Relaxed structures from a DFT study of one Au atom on free-standing pristine monolayer 1H-TaS2

They can include metastable forms and reference structures, such as a clean host or a free molecule. Learned potentials proposed many of the starting structures, and made any amorphous part.

A slab (AuS32Ta16), relaxed in rev-vdW-DF2:
49
Lattice="13.3021 0 0 -6.6511 11.52 0 0 0 17" pbc="T T F"
S 1.656 0.993 5.893
S 5.002 0.973 5.893
S 8.292 0.973 5.894
S 11.642 0.994 5.892
S -0.003 3.838 5.908
S 6.647 3.822 5.893
S -1.668 6.723 5.907
S 1.663 6.724 5.908
S 4.956 6.71 5.893
S 8.342 6.709 5.891
S -3.302 9.581 5.891
S 3.298 9.581 5.893
S 3.318 3.844 5.952
S 9.978 3.843 5.951
S -0.002 9.597 5.952
S 6.649 9.601 6.067
Ta 0.001 1.926 7.473
Ta 3.35 1.873 7.479
Ta 6.646 1.923 7.48
Ta 9.951 1.871 7.477
Ta -1.633 4.82 7.484
Ta 1.629 4.819 7.485
Ta 5.042 4.802 7.478
Ta 8.257 4.804 7.477
Ta 6.653 7.53 7.457
Ta -0.003 7.644 7.484
Ta -3.323 7.679 7.472
Ta 3.321 7.676 7.472
Ta -4.858 10.634 7.457
Ta -1.695 10.607 7.478
Ta 1.693 10.608 7.477
Ta 4.856 10.637 7.457
S 6.649 9.601 8.872
S 3.324 3.841 9.011
S 9.972 3.839 9.009
S -0.002 9.604 9.009
S 1.658 0.976 9.054
S 5.002 0.972 9.066
S 8.293 0.972 9.064
S 11.639 0.977 9.053
S -0.004 3.826 9.057
S 6.648 3.823 9.066
S -1.679 6.729 9.056
S 1.674 6.73 9.056
S 4.972 6.716 9.053
S 8.326 6.715 9.054
S -3.315 9.592 9.054
S 3.311 9.591 9.053
Au 6.653 9.6 11.109

A slab (AuS32Ta16), relaxed in rev-vdW-DF2:
49
Lattice="13.3021 0 0 -6.6511 11.52 0 0 0 17" pbc="T T F"
S 4.976 0.968 6.213
S 8.292 0.983 6.241
S 11.613 0.969 6.212
S -0.016 3.838 6.247
S 6.643 3.839 6.236
S 9.94 3.838 6.242
S 1.643 6.725 6.224
S 8.294 6.718 6.212
S 3.313 9.604 6.247
S 1.64 0.963 6.322
S 3.299 3.842 6.253
S -1.688 6.731 6.252
S 4.969 6.733 6.253
S -3.345 9.605 6.315
S -0.027 9.605 6.254
S 6.63 9.609 6.322
Ta -0.085 1.918 7.819
Ta 3.374 1.913 7.817
Ta 6.612 1.92 7.806
Ta 9.982 1.91 7.808
Ta -1.706 4.783 7.799
Ta 1.637 4.818 7.802
Ta 5 4.786 7.799
Ta 8.289 4.826 7.807
Ta -3.389 7.638 7.817
Ta 6.677 7.633 7.817
Ta -0.005 7.673 7.802
Ta 3.291 7.681 7.802
Ta -1.664 10.625 7.817
Ta 1.652 10.598 7.799
Ta 4.94 10.625 7.818
Ta -4.999 10.559 7.852
S 4.988 0.976 9.418
S 8.291 0.978 9.369
S 11.6 0.976 9.421
S 1.641 1.101 9.386
S 6.639 3.841 9.373
S 9.944 3.841 9.368
S -0.027 3.861 9.364
S 3.309 3.863 9.358
S -1.673 6.711 9.359
S 1.643 6.725 9.38
S 4.955 6.713 9.358
S 8.294 6.703 9.419
S -3.22 9.533 9.395
S 6.511 9.539 9.386
S -0.002 9.603 9.357
S 3.288 9.602 9.364
Au -5.007 10.562 10.788

A slab (AuS32Ta16), relaxed in rev-vdW-DF2:
49
Lattice="13.3021 0 0 -6.6511 11.52 0 0 0 17" pbc="T T F"
S 1.701 0.984 6.213
S 5.018 0.999 6.243
S 8.338 0.986 6.213
S 3.37 3.854 6.237
S 6.667 3.854 6.242
S 10.012 3.856 6.25
S -1.633 6.741 6.227
S 5.021 6.733 6.213
S 0.038 9.621 6.249
S 11.668 0.981 6.323
S 0.025 3.858 6.254
S 1.694 6.748 6.255
S 8.341 6.747 6.254
S -3.302 9.622 6.254
S 3.356 9.624 6.322
S 6.685 9.62 6.316
Ta 0.102 1.929 7.818
Ta 3.336 1.934 7.808
Ta 6.706 1.927 7.81
Ta 9.942 1.936 7.819
Ta -1.634 4.835 7.804
Ta 1.727 4.8 7.8
Ta 5.016 4.84 7.808
Ta 8.32 4.8 7.801
Ta 3.404 7.649 7.817
Ta -3.278 7.693 7.804
Ta 0.017 7.698 7.803
Ta 6.64 7.654 7.818
Ta -4.936 10.641 7.819
Ta -1.626 10.614 7.801
Ta 1.667 10.641 7.818
Ta 5.029 10.575 7.851
S 1.713 0.992 9.421
S 5.017 0.994 9.37
S 8.326 0.992 9.421
S 11.668 1.117 9.385
S 0.035 3.879 9.36
S 3.366 3.856 9.375
S 6.671 3.857 9.371
S 10.002 3.878 9.365
S -1.632 6.741 9.382
S 1.682 6.729 9.358
S 5.02 6.719 9.42
S 8.356 6.727 9.36
S 6.809 9.548 9.395
S -3.276 9.62 9.361
S 0.014 9.619 9.364
S 3.237 9.556 9.385
Au 5.025 10.577 10.787
